Relaxed surfaces of Ga2SiO5 (Pnnm)

Miller indices refer to the conventional cell with roughly a = 8.0 Å, b = 8.2 Å, c = 5.8 Å. A slab's termination, or an adsorbate's site, needn't be the most stable one. Unless it was free, the lattice is the bulk crystal's, which may come from another functional.

A (110) slab (16 Ga, 40 O and 8 Si atoms), relaxed in r2SCAN+rVV10:
64
Lattice="5.797 0 0 0 11.451 0 0 0 26.9008" pbc="T T F"
O 1.327 0.34 7.239
O 4.47 0.34 7.239
O 0 9.492 7.832
Ga 2.898 0.867 7.929
Si 0 11.138 7.857
O 2.898 2.542 8.754
Ga 0 8.539 9.343
O 0 0.03 9.552
O 2.898 -0.001 9.578
O 0 6.718 9.832
O 2.898 6.822 10.204
O 1.527 9.152 10.247
O 4.27 9.152 10.247
Si 2.898 2.68 10.339
Ga 1.406 5.622 10.617
Ga 4.391 5.622 10.617
O 2.898 4.349 10.655
O 0 4.371 10.743
Si 2.898 8.419 10.671
Ga 1.478 11.292 10.731
Ga 4.319 11.292 10.731
O 1.565 2.006 11.1
O 4.232 2.006 11.1
Ga 0 2.753 11.817
O 0 10.896 12.011
O 2.898 11.044 12.026
O 2.898 8.367 12.296
O 1.327 6.085 12.541
O 4.47 6.085 12.541
Si 0 5.48 13.328
O 0 3.862 13.377
Ga 2.898 6.859 13.421
O 0 1.503 13.524
Ga 2.898 9.957 13.48
Si 0 11.336 13.573
O 1.327 10.731 14.359
O 4.47 10.731 14.359
O 2.898 8.449 14.605
O 2.898 5.772 14.874
O 0 5.92 14.89
Ga 0 2.612 15.083
O 1.565 3.36 15.801
O 4.232 3.36 15.801
O 0 0.994 16.158
O 2.898 1.016 16.246
Ga 1.478 5.524 16.17
Ga 4.319 5.524 16.17
Si 2.898 8.397 16.23
Ga 1.406 11.195 16.284
Ga 4.391 11.195 16.284
Si 2.898 2.685 16.561
O 1.527 7.665 16.654
O 4.27 7.665 16.654
O 2.898 9.994 16.697
O 0 10.098 17.069
O 0 5.335 17.349
O 2.898 5.366 17.323
Ga 0 8.277 17.558
O 2.898 2.824 18.147
Ga 2.898 4.499 18.971
Si 0 5.678 19.044
O 0 7.324 19.068
O 1.327 5.025 19.662
O 4.47 5.025 19.662

A (010) slab (16 Ga, 40 O and 8 Si atoms), relaxed in r2SCAN+rVV10:
64
Lattice="5.797 0 0 0 8.0117 0 0 0 32.1496" pbc="T T F"
O 1.618 1.83 7.052
O 4.179 1.83 7.052
Ga 0 1.478 7.588
Si 2.898 1.828 8.061
O 0 0.405 9.012
O 2.898 0.413 9.013
O 2.898 2.987 9.133
Ga 1.436 0.167 10.278
Ga 4.361 0.167 10.278
O 2.898 4.983 10.797
Ga 2.898 3.156 10.988
O 1.325 1.906 11.147
O 4.472 1.906 11.147
O 0 7.276 11.133
O 2.898 7.494 11.37
Si 2.898 5.969 12.045
Si 0 2.037 12.113
O 0 3.431 12.946
O 2.898 3.379 12.916
O 1.553 5.847 12.997
O 4.244 5.847 12.997
Ga 0 6.921 12.989
O 0 0.856 13.226
Ga 1.506 4.039 14.043
Ga 4.291 4.039 14.043
O 0 7.185 14.901
O 2.898 4.671 15.145
Ga 0 1.088 15.189
O 1.555 2.172 15.153
O 4.242 2.172 15.153
O 0 4.64 15.195
Si 2.898 2.034 16.082
Si 0 6.039 16.068
O 2.898 0.634 16.954
O 0 0.666 17.005
Ga 2.898 5.094 16.961
O 1.344 6.178 16.997
O 4.453 6.178 16.997
O 2.898 3.179 17.249
Ga 1.393 0.034 18.106
Ga 4.404 0.034 18.106
O 2.898 4.862 18.923
O 1.345 1.841 19.153
O 4.451 1.841 19.153
Ga 2.898 2.915 19.161
O 0 7.385 19.234
O 2.898 7.437 19.203
Si 2.898 6.043 20.037
Si 0 1.963 20.104
O 0 3.488 20.78
O 2.898 3.27 21.016
O 1.573 5.912 21.003
O 4.224 5.912 21.003
Ga 0 7.162 21.161
O 0 0.977 21.353
Ga 1.462 4.173 21.871
Ga 4.335 4.173 21.871
O 0 6.993 23.016
O 0 4.419 23.136
O 2.898 4.411 23.138
Si 0 5.834 24.089
Ga 2.898 5.483 24.562
O 1.28 5.836 25.098
O 4.517 5.836 25.098

A (110) slab (24 Ga, 60 O and 12 Si atoms), relaxed in r2SCAN+rVV10 with the first 42 atoms held:
96
Lattice="5.797 0 0 0 11.451 0 0 0 32.625" pbc="T T F"
O 1.343 6.097 12.694
O 4.454 6.097 12.694
O 0 1.491 13.423
Ga 2.898 9.968 13.405
Si 0 11.3 13.446
O 0 3.874 13.477
Si 0 5.516 13.455
Ga 2.898 6.848 13.496
O 1.343 10.719 14.207
O 4.454 10.719 14.207
O 2.898 8.41 14.642
Ga 0 2.604 15.009
O 2.898 5.797 15.066
O 0 5.895 15.075
O 1.556 3.39 15.777
O 4.241 3.39 15.777
O 2.898 1.005 15.929
O 0 1.013 16.027
Si 2.898 2.617 16.341
Ga 1.493 5.485 16.312
Ga 4.304 5.485 16.312
Si 2.898 8.354 16.284
Ga 1.405 11.211 16.312
Ga 4.391 11.211 16.312
O 0 9.958 16.598
O 2.898 9.965 16.696
O 1.556 7.581 16.848
O 4.241 7.581 16.848
O 0 5.076 17.55
O 2.898 5.174 17.559
Ga 0 8.366 17.616
O 2.898 2.561 17.983
O 1.343 0.252 18.418
O 4.454 0.252 18.418
Ga 2.898 4.123 19.129
O 0 7.096 19.148
Ga 2.898 1.002 19.22
Si 0 5.454 19.17
O 0 9.48 19.202
Si 0 11.122 19.179
O 1.343 4.874 19.931
O 4.454 4.874 19.931
O 1.328 0.34 7.157
O 4.469 0.34 7.157
O 0 9.487 7.798
Si 0 11.14 7.781
Ga 2.898 0.885 7.852
O 2.898 2.559 8.718
Ga 0 8.542 9.32
O 0 0.053 9.459
O 2.898 11.447 9.478
O 0 6.721 9.905
O 1.531 9.133 10.214
O 4.266 9.133 10.214
Si 2.898 2.689 10.306
O 2.898 6.811 10.277
Ga 1.48 11.307 10.641
Ga 4.317 11.307 10.641
O 2.898 4.356 10.679
Ga 1.408 5.632 10.688
Ga 4.389 5.632 10.688
Si 2.898 8.431 10.688
O 0 4.404 10.877
O 1.559 2.022 11.052
O 4.237 2.022 11.052
Ga 0 2.725 11.849
O 0 10.909 11.874
O 2.898 11.013 11.899
O 2.898 8.358 12.314
O 2.898 2.613 20.311
O 2.898 11.409 20.726
O 0 0.062 20.751
Ga 0 8.245 20.776
O 1.559 8.949 21.573
O 4.237 8.949 21.573
O 0 6.567 21.748
Si 2.898 2.539 21.937
Ga 1.408 5.338 21.937
Ga 4.389 5.338 21.937
O 2.898 6.615 21.946
Ga 1.48 11.114 21.984
Ga 4.317 11.114 21.984
O 2.898 4.16 22.348
Si 2.898 8.282 22.319
O 1.531 1.838 22.411
O 4.266 1.838 22.411
O 0 4.25 22.72
O 2.898 10.975 23.147
O 0 10.918 23.166
Ga 0 2.429 23.305
O 2.898 8.412 23.907
O 0 1.484 24.827
Ga 2.898 10.086 24.773
Si 0 11.282 24.844
O 1.328 10.63 25.468
O 4.469 10.63 25.468
